Relaxed point defects in AgLa3SiS7 (P63)

Each is one defect in a periodic cell, named by the atoms that it adds and removes. Nearby atoms may have rearranged, and its site needn't be the most stable one. Unless it was free, the lattice is the bulk crystal's, which may come from another functional.

La in place of one S atom (Ag4La13S27Si4, charge +4, atomic moments summing to 0.5 μB), loosely relaxed in r2SCAN+rVV10:
48
Lattice="10.4369 0 0 5.2185 9.0387 0 0 0 11.5938" pbc="T T T"
Ag 5.235 8.989 0.034
S 4.883 1.08 1.309
S 3.69 4.257 1.295
S 10.291 5.935 1.434
S 7.104 3.698 1.469
Si 5.195 3.019 2.148
La 9.884 3.034 2.382
La 13.1 6.846 2.448
La 8.314 8.082 2.454
S 8.155 0.717 2.723
S 1.82 1.552 2.753
S 5.763 6.552 2.795
Ag 5.214 8.915 2.976
S 10.685 7.876 4.243
S 5.132 2.994 4.261
S 11.981 4.748 4.26
La 8.896 5.311 5.188
Si 11.674 6.462 5.445
La 7.201 1.203 5.501
La 2.555 2.115 5.549
S 9.866 2.483 5.524
La 5.332 5.691 5.591
S 7.466 7.837 5.577
S 13.556 7.487 5.746
Ag 0.084 0.05 5.843
S 4.856 1.072 7.126
S 7.045 3.798 7.06
S 3.531 4.222 7.247
S 10.613 6.047 7.24
Si 5.169 3.024 7.937
S 1.796 1.517 8.43
S 8.092 0.819 8.475
La 9.84 3.173 8.516
S 5.606 6.625 8.516
La 8.293 7.901 8.496
La 13.117 6.889 8.7
Ag 15.588 9.004 8.682
S 5.276 3.025 10.023
S 8.542 5.303 9.984
S 11.907 4.721 10.136
S 10.715 7.946 10.135
Si 10.35 5.977 10.898
La 7.29 1.108 11.314
La 2.577 2.138 11.25
S 9.982 2.303 11.327
La 5.849 5.736 11.349
S 13.825 7.44 11.427
S 7.503 8.23 11.359

La in place of one S atom (Ag4La13S27Si4, charge -2, atomic moments summing to 0.5 μB), loosely relaxed in r2SCAN+rVV10:
48
Lattice="10.4369 0 0 5.2185 9.0387 0 0 0 11.5938" pbc="T T T"
Ag 0.045 0.009 0.134
S 4.984 1.096 1.278
S 3.722 4.287 1.265
S 10.461 6.082 1.33
S 7.141 3.747 1.405
Si 5.222 3.035 2.119
La 10.314 3.311 2.495
La 8.456 7.946 2.636
S 8.325 0.906 2.712
La 13.18 6.993 2.675
S 2.049 1.52 2.754
S 5.714 6.591 2.827
Ag 5.358 9.028 3.195
S 10.865 7.995 4.146
S 5.177 3.033 4.225
La 7.748 4.624 4.236
S 12.265 4.809 4.221
Si 10.381 5.932 4.869
La 7.372 1.133 5.516
La 2.338 2.209 5.516
S 9.827 2.852 5.455
S 7.904 7.218 5.519
La 5.31 6.025 5.811
S 13.503 7.57 5.755
Ag 0.088 0.125 5.927
S 4.832 1.07 7.024
S 6.974 3.793 7.089
S 10.591 6.018 7.081
S 3.532 4.241 7.28
Si 5.147 3.003 7.899
La 9.885 3.334 8.346
La 8.33 7.8 8.273
S 8.139 0.907 8.516
S 1.865 1.607 8.509
La 13.041 6.962 8.493
S 5.595 6.68 8.649
Ag 10.437 0.052 8.702
S 5.285 2.985 10.005
S 8.573 5.336 10.024
S 10.715 8.021 10.007
S 11.954 4.793 10.053
Si 10.427 6.064 10.818
La 7.425 1.155 11.338
La 2.582 2.098 11.293
S 10.05 2.389 11.338
La 5.83 5.832 11.397
S 7.535 8.213 11.428
S 13.809 7.503 11.465

La in place of one Ag atom (Ag3La13S28Si4, charge +2), loosely relaxed in r2SCAN+rVV10:
48
Lattice="10.4369 0 0 5.2185 9.0387 0 0 0 11.5938" pbc="T T T"
La 5.214 9.025 0.93
S 4.842 1.076 1.243
S 7.09 3.66 1.281
S 3.733 4.305 1.255
S 10.431 6.022 1.288
Si 5.218 3.009 2.093
S 8.236 0.759 2.644
S 1.758 1.53 2.638
La 9.82 3.347 2.627
La 13.046 6.82 2.611
La 8.437 7.891 2.618
S 5.67 6.743 2.652
Ag 5.224 9.032 3.918
S 5.211 3.003 4.182
S 11.941 4.732 4.195
S 8.57 5.374 4.209
S 10.809 7.976 4.186
Si 10.442 6.03 5.016
La 7.328 1.12 5.494
La 2.529 2.133 5.485
La 5.799 5.787 5.5
S 9.991 2.352 5.586
S 13.828 7.466 5.574
S 7.48 8.239 5.572
Ag 5.219 9.027 6.541
S 4.882 1.055 7.039
S 3.693 4.283 7.047
S 7.086 3.7 7.062
S 10.438 6.032 7.104
Si 5.219 3.011 7.815
La 9.849 3.258 8.377
La 13.121 6.896 8.367
La 8.336 7.922 8.372
S 8.159 0.811 8.476
S 1.845 1.571 8.472
S 5.66 6.676 8.48
Ag 10.434 0.014 9.228
S 5.216 3.012 9.934
S 11.947 4.755 9.955
S 8.582 5.358 9.956
S 10.784 7.976 9.957
Si 10.439 6.03 10.77
La 7.201 1.144 11.184
La 2.608 2.228 11.179
La 5.848 5.666 11.185
S 9.962 2.393 11.339
S 13.805 7.407 11.343
S 7.539 8.243 11.34

La in place of one Ag atom (Ag3La13S28Si4, charge +1, atomic moments summing to 0.5 μB), loosely relaxed in r2SCAN+rVV10:
48
Lattice="10.4369 0 0 5.2185 9.0387 0 0 0 11.5938" pbc="T T T"
La 5.235 9.033 0.951
S 4.85 1.074 1.232
S 7.092 3.665 1.286
S 3.724 4.295 1.26
S 10.431 6.03 1.283
Si 5.221 3.001 2.081
La 9.85 3.329 2.604
La 13.049 6.838 2.588
La 8.37 7.92 2.578
S 8.226 0.76 2.67
S 1.772 1.555 2.663
S 5.64 6.717 2.682
Ag 0.011 0 3.927
S 5.212 2.998 4.175
S 11.936 4.746 4.196
S 8.568 5.378 4.194
S 10.787 7.986 4.174
Si 10.43 6.042 5.011
La 7.327 1.112 5.495
La 2.521 2.126 5.472
La 5.806 5.79 5.495
S 9.981 2.355 5.592
S 13.824 7.459 5.572
S 7.468 8.236 5.592
Ag 15.645 9.028 6.554
S 4.878 1.061 7.041
S 3.697 4.281 7.039
S 7.085 3.698 7.06
S 10.432 6.035 7.101
Si 5.22 3.014 7.826
La 9.834 3.246 8.4
La 13.122 6.892 8.365
La 8.335 7.918 8.379
S 8.16 0.79 8.456
S 1.842 1.571 8.47
S 5.657 6.666 8.486
Ag 10.433 0.009 9.247
S 5.236 3.014 9.94
S 11.953 4.757 9.947
S 10.792 7.973 9.945
S 8.584 5.358 9.963
Si 10.445 6.034 10.767
La 7.287 1.1 11.219
La 2.603 2.231 11.183
La 5.835 5.693 11.214
S 9.974 2.414 11.314
S 13.801 7.387 11.33
S 7.556 8.247 11.292

Si in place of one S atom (Ag4La12S27Si5, charge -2), loosely relaxed in r2SCAN+rVV10:
48
Lattice="10.4369 0 0 5.2185 9.0387 0 0 0 11.5938" pbc="T T T"
Ag 5.223 9.022 0.044
S 4.89 1.078 1.309
S 7.084 3.698 1.332
S 3.717 4.296 1.311
S 10.441 6.054 1.342
Si 5.224 3.023 2.139
S 8.097 0.758 2.659
S 1.89 1.581 2.672
La 9.846 3.226 2.685
S 5.682 6.677 2.744
La 13.144 6.908 2.651
La 8.331 7.953 2.678
Ag 10.423 0.055 3.005
S 5.21 3.03 4.229
S 11.983 4.784 4.188
S 8.587 5.373 4.219
S 10.787 7.973 4.21
Si 10.453 6.021 5.028
La 2.431 2.143 5.543
La 7.38 1.125 5.55
Si 9.964 2.441 5.589
La 5.816 5.779 5.569
S 13.829 7.38 5.631
S 7.505 8.177 5.646
Ag 10.412 0.053 5.827
S 4.874 1.059 7.114
S 7.055 3.674 7.149
S 3.679 4.274 7.128
S 10.436 6.057 7.132
Si 5.195 3.003 7.937
La 9.85 3.214 8.394
La 13.119 6.896 8.42
La 8.333 7.927 8.423
S 8.107 0.771 8.582
S 1.896 1.547 8.607
S 5.675 6.64 8.551
Ag 10.429 0.009 8.696
S 5.207 3.013 10.046
S 11.952 4.762 10.024
S 8.58 5.343 10.03
S 10.772 7.968 10.013
Si 10.433 6.025 10.839
La 7.338 1.099 11.355
La 2.521 2.138 11.365
S 9.982 2.371 11.421
La 5.824 5.799 11.357
S 13.821 7.425 11.407
S 7.523 8.221 11.433

Si in place of one S atom (Ag4La12S27Si5, charge -1, atomic moments summing to 0.5 μB), loosely relaxed in r2SCAN+rVV10:
48
Lattice="10.4369 0 0 5.2185 9.0387 0 0 0 11.5938" pbc="T T T"
Ag 5.218 9.018 0.025
S 4.879 1.069 1.312
S 7.066 3.691 1.324
S 3.709 4.287 1.322
S 10.438 6.057 1.347
Si 5.215 3.011 2.144
S 8.085 0.747 2.647
La 9.789 3.246 2.624
S 1.863 1.599 2.694
S 5.675 6.678 2.734
La 13.132 6.87 2.669
La 8.321 7.963 2.68
Ag 10.41 0.054 2.961
S 5.217 3.017 4.238
S 11.913 4.719 4.222
S 8.555 5.388 4.208
S 10.784 7.958 4.218
Si 10.416 6.013 5.042
La 7.352 1.081 5.5
La 2.522 2.114 5.576
Si 9.961 2.481 5.588
La 5.825 5.783 5.563
S 13.833 7.392 5.63
S 7.5 8.195 5.665
Ag 10.413 0.092 5.794
S 4.897 1.053 7.115
S 7.097 3.669 7.126
S 3.714 4.272 7.135
S 10.424 6.054 7.144
Si 5.236 3.001 7.938
La 13.137 6.899 8.438
S 8.134 0.778 8.533
La 9.868 3.248 8.49
S 5.685 6.648 8.537
La 8.335 7.93 8.46
S 1.9 1.571 8.578
Ag 0.012 0.016 8.677
S 5.233 3.007 10.042
S 11.966 4.771 10.034
S 10.782 7.978 10.013
S 8.579 5.355 10.055
Si 10.442 6.037 10.842
La 7.334 1.089 11.33
La 5.81 5.798 11.349
La 2.528 2.133 11.352
S 9.98 2.371 11.425
S 13.812 7.423 11.428
S 7.517 8.221 11.451

Si in place of one Ag atom (Ag3La12S28Si5, charge +3), loosely relaxed in r2SCAN+rVV10:
48
Lattice="10.4369 0 0 5.2185 9.0387 0 0 0 11.5938" pbc="T T T"
Si 10.436 0.003 0.492
S 4.832 1.057 1.303
S 7.1 3.659 1.339
S 3.712 4.317 1.309
S 10.438 6.031 1.375
Si 5.213 3.01 2.132
S 8.138 0.792 2.677
S 1.836 1.594 2.685
La 9.839 3.28 2.732
S 5.69 6.638 2.681
La 13.104 6.87 2.725
La 8.362 7.908 2.726
Ag 5.218 9.028 2.938
S 5.206 3.006 4.22
S 11.957 4.749 4.247
S 10.784 7.98 4.239
S 8.576 5.349 4.26
Si 10.439 6.029 5.049
La 7.302 1.132 5.533
La 2.546 2.155 5.53
La 5.812 5.763 5.537
S 9.981 2.379 5.592
S 13.817 7.453 5.586
S 7.501 8.241 5.582
Ag 5.216 9.036 5.785
S 4.878 1.054 7.102
S 7.084 3.696 7.12
S 3.696 4.285 7.108
S 10.444 6.031 7.152
Si 5.219 3.01 7.88
La 9.852 3.257 8.345
La 13.115 6.901 8.337
La 8.337 7.898 8.336
S 8.151 0.813 8.527
S 1.855 1.58 8.528
S 5.664 6.652 8.528
Ag 0.002 0.004 8.672
S 5.218 3.01 9.995
S 11.964 4.773 10.066
S 8.584 5.332 10.078
S 10.766 7.973 10.058
Si 10.438 6.027 10.876
La 7.165 1.172 11.28
La 2.656 2.242 11.269
La 5.843 5.62 11.285
S 10.08 2.003 11.503
S 14.106 7.73 11.508
S 7.124 8.351 11.495

Si in place of one Ag atom (Ag3La12S28Si5, charge +2, atomic moments summing to 0.6 μB), loosely relaxed in r2SCAN+rVV10:
48
Lattice="10.4369 0 0 5.2185 9.0387 0 0 0 11.5938" pbc="T T T"
Si 5.218 9.037 0.483
S 4.829 1.06 1.299
S 7.101 3.652 1.327
S 3.72 4.321 1.303
S 10.439 6.031 1.373
Si 5.215 3.01 2.132
S 8.101 0.808 2.723
S 1.872 1.618 2.726
La 9.849 3.247 2.714
S 5.691 6.603 2.725
La 13.128 6.899 2.708
La 8.323 7.913 2.712
Ag 5.218 9.035 2.976
S 5.207 3.007 4.222
S 11.96 4.759 4.235
S 8.581 5.339 4.247
S 10.775 7.977 4.229
Si 10.438 6.027 5.044
La 7.304 1.133 5.528
La 2.546 2.152 5.526
La 5.814 5.767 5.529
S 9.986 2.386 5.612
S 13.804 7.447 5.609
S 7.511 8.233 5.605
Ag 5.216 9.031 5.812
S 4.879 1.054 7.104
S 7.083 3.698 7.121
S 3.697 4.285 7.109
S 10.441 6.031 7.149
Si 5.22 3.01 7.883
La 9.848 3.255 8.368
La 13.118 6.903 8.365
La 8.331 7.904 8.363
S 8.142 0.814 8.518
S 1.856 1.587 8.521
S 5.668 6.645 8.52
Ag 10.437 0.002 8.682
S 5.218 3.008 9.998
S 11.962 4.772 10.063
S 8.586 5.333 10.075
S 10.766 7.975 10.057
Si 10.439 6.028 10.875
La 7.186 1.156 11.293
La 2.633 2.237 11.284
La 5.85 5.645 11.3
S 10.07 2.029 11.427
S 14.085 7.699 11.429
S 7.161 8.351 11.42

Si in place of one La atom (Ag4La11S28Si5, charge +1), relaxed in r2SCAN+rVV10:
48
Lattice="10.4369 0 0 5.2185 9.0387 0 0 0 11.5938" pbc="T T T"
S 6.971 3.745 1.268
S 3.605 4.298 1.307
S 10.499 6.127 1.317
S 4.769 1.082 1.375
Si 5.167 3.055 2.097
La 8.375 7.715 2.526
La 13.121 6.742 2.587
S 5.675 6.622 2.703
S 1.463 1.891 2.818
Ag 15.566 8.949 2.822
S 8.569 1.614 2.961
Si 10.168 2.995 3.708
S 8.801 4.934 4.068
S 5.201 3.007 4.218
S 11.928 4.606 4.226
S 10.793 7.91 4.16
Si 10.471 5.971 5.019
La 5.786 5.694 5.52
S 13.787 7.419 5.54
S 7.6 8.086 5.505
La 7.33 1.124 5.565
La 2.677 2.052 5.582
Ag 5.301 8.893 5.727
S 10.139 2.305 5.768
S 4.915 1.031 7.117
S 7.089 3.687 7.145
S 3.696 4.261 7.098
S 10.402 6.019 7.103
Si 5.214 3.002 7.929
La 13.101 6.923 8.399
La 8.314 7.915 8.441
S 8.137 0.809 8.459
S 1.863 1.584 8.491
S 5.636 6.66 8.482
Ag 10.432 0.023 8.639
La 9.835 3.302 8.56
S 10.771 8.039 9.942
S 5.137 3.011 10.02
S 11.953 4.825 10.01
S 8.569 5.42 10.065
Si 10.443 6.119 10.83
La 7.267 1.24 11.295
La 2.358 2.215 11.342
S 9.894 2.406 11.3
La 5.73 5.787 11.308
S 7.442 8.276 11.432
Ag 10.366 0.043 11.535
S 13.727 7.531 11.481

Si in place of one La atom (Ag4La11S28Si5, charge +2, atomic moments summing to 0.7 μB), loosely relaxed in r2SCAN+rVV10:
48
Lattice="10.4369 0 0 5.2185 9.0387 0 0 0 11.5938" pbc="T T T"
S 6.997 3.651 1.343
S 3.634 4.241 1.345
S 10.482 6.071 1.322
S 4.766 1.027 1.368
Si 5.157 2.969 2.136
La 8.388 7.732 2.518
La 13.094 6.714 2.558
S 5.665 6.666 2.686
S 1.392 1.922 2.794
Ag 15.508 9.009 2.834
S 8.614 1.78 2.894
Si 10.204 3.133 3.753
S 8.816 4.992 4.1
S 10.801 7.943 4.139
S 5.193 2.964 4.245
S 11.929 4.632 4.267
Si 10.483 6.039 5.048
La 5.778 5.698 5.515
S 13.802 7.428 5.48
S 7.598 8.071 5.503
La 7.315 1.123 5.568
La 2.671 2.026 5.611
Ag 5.302 8.905 5.715
S 10.121 2.314 5.764
S 4.923 1.04 7.144
S 7.09 3.697 7.143
S 3.695 4.266 7.093
S 10.411 6.05 7.124
Si 5.219 3.019 7.937
S 8.13 0.793 8.415
La 13.113 6.91 8.394
S 1.871 1.583 8.469
S 5.642 6.664 8.483
La 8.309 7.918 8.453
Ag 10.432 0.029 8.629
La 9.841 3.293 8.562
S 10.766 8.01 9.947
S 5.146 3.033 10.033
S 11.962 4.81 10.014
S 8.561 5.398 10.075
Si 10.442 6.087 10.828
La 7.255 1.188 11.222
La 2.353 2.191 11.306
S 9.879 2.371 11.28
La 5.764 5.792 11.306
S 7.439 8.258 11.437
Ag 10.365 0.015 11.533
S 13.733 7.497 11.479
